Relaxed structures: BaAs3

Films of BaAs3 with (010) faces were cut to different thicknesses. Each has the bulk's composition, and bare surfaces. The in-plane lattice was held at the bulk's, and all atoms relaxed.

The (010) surface of BaAs3 (P21/c), 3.9 Å film, relaxed in r2SCAN:
8
Lattice="8.8535 -0.0236 0 -1.69 6.5413 0 0 0 16.6267" pbc="T T F"
As 5.82 2.035 6.249
Ba 4.974 5.306 7.448
As 3.925 1.218 7.506
As 7.714 2.852 7.505
As 8.352 1.206 9.121
As 3.287 2.864 9.121
Ba 0.548 5.317 9.179
As 1.393 2.046 10.378

The (010) surface of BaAs3 (P21/c), 3.9 Å film, relaxed in PBEsol:
8
Lattice="8.7791 -0.0002 0 -1.6588 6.4357 0 0 0 16.6267" pbc="T T F"
As 5.778 2.019 6.241
As 3.883 1.197 7.491
As 7.667 2.837 7.5
Ba 4.947 5.239 7.484
As 8.273 1.197 9.136
As 3.277 2.837 9.127
Ba 0.557 5.239 9.143
As 1.388 2.019 10.386

The (010) surface of BaAs3 (P21/c), 7.8 Å film, relaxed in r2SCAN:
16
Lattice="8.8535 -0.0236 0 -1.69 6.5413 0 0 0 20.5429" pbc="T T F"
As 5.604 1.985 6.5
As 7.637 3.076 7.212
Ba 4.997 5.28 7.339
As -0.182 1.254 8.308
As 4.628 1.03 8.54
As 3.178 2.875 9.141
Ba 0.396 5.243 9.355
As 1.145 1.965 10.15
As 6.019 4.553 10.393
Ba 6.767 1.274 11.188
As 3.986 3.642 11.402
As 2.536 5.488 12.003
As 7.345 5.264 12.235
Ba 2.167 1.237 13.204
As -0.474 3.441 13.331
As 1.559 4.532 14.043

The (010) surface of BaAs3 (P21/c), 7.8 Å film, relaxed in PBEsol:
16
Lattice="8.7791 -0.0002 0 -1.6588 6.4357 0 0 0 20.5429" pbc="T T F"
As 5.499 1.979 6.596
As 7.519 3.092 7.285
Ba 4.948 5.243 7.391
As -0.207 1.253 8.376
As 4.616 0.96 8.656
As 3.146 2.817 9.154
Ba 0.36 5.253 9.313
As 1.077 2.051 10.235
As 6.043 4.385 10.308
Ba 6.76 1.182 11.23
As 3.974 3.619 11.389
As 2.504 5.476 11.887
As 7.327 5.183 12.167
Ba 2.172 1.193 13.152
As -0.399 3.343 13.258
As 1.621 4.456 13.947

The (010) surface of BaAs3 (P21/c), 15.7 Å film, relaxed in r2SCAN:
32
Lattice="8.8535 -0.0236 0 -1.69 6.5413 0 0 0 28.3753" pbc="T T F"
As 5.678 1.925 6.337
As 7.763 2.982 6.966
Ba 5.092 5.238 7.256
As -0.188 1.235 8.271
As 4.637 1 8.36
As 3.191 2.88 8.875
Ba 0.381 5.285 9.332
As 1.217 2.029 10.033
As 6.092 4.545 10.394
Ba 6.704 1.239 11.072
As 3.996 3.529 11.151
As 2.681 5.425 11.947
As 7.116 5.432 12.388
As -0.414 3.524 13.061
Ba 2.382 1.249 13.354
As 1.635 4.528 13.934
As 5.528 1.99 14.441
Ba 4.781 5.269 15.022
As 7.578 2.994 15.315
As 0.048 1.086 15.987
As 4.483 1.093 16.428
As 3.168 2.989 17.224
Ba 0.46 5.279 17.303
As 1.072 1.973 17.981
As 5.946 4.489 18.342
Ba 6.782 1.232 19.044
As 3.972 3.638 19.501
As 2.527 5.518 20.015
As 7.351 5.282 20.105
Ba 2.071 1.28 21.119
As -0.599 3.535 21.409
As 1.486 4.593 22.039

The (010) surface of BaAs3 (P21/c), 15.7 Å film, relaxed in PBEsol:
32
Lattice="8.7791 -0.0002 0 -1.6588 6.4357 0 0 0 28.3753" pbc="T T F"
As 5.61 1.938 6.504
As 7.677 3.027 7.128
Ba 5.05 5.212 7.406
As 4.623 0.972 8.54
As -0.25 1.26 8.472
As 3.15 2.852 8.939
Ba 0.358 5.29 9.44
As 1.185 2.11 10.205
As 6.089 4.455 10.432
Ba 6.641 1.209 11.206
As 3.962 3.499 11.212
As 2.661 5.407 12
As 7.101 5.414 12.414
As -0.386 3.458 13.057
Ba 2.365 1.242 13.389
As 1.641 4.463 13.987
As 5.48 1.973 14.389
Ba 4.755 5.194 14.986
As 7.506 2.977 15.319
As 0.02 1.021 15.961
As 4.459 1.028 16.375
As 3.159 2.937 17.163
Ba 0.479 5.227 17.169
As 1.032 1.981 17.943
As 5.936 4.326 18.171
Ba 6.763 1.146 18.935
As 3.971 3.584 19.436
As 2.497 5.464 19.836
As 7.371 5.176 19.903
Ba 2.07 1.223 20.969
As -0.557 3.409 21.247
As 1.51 4.497 21.871
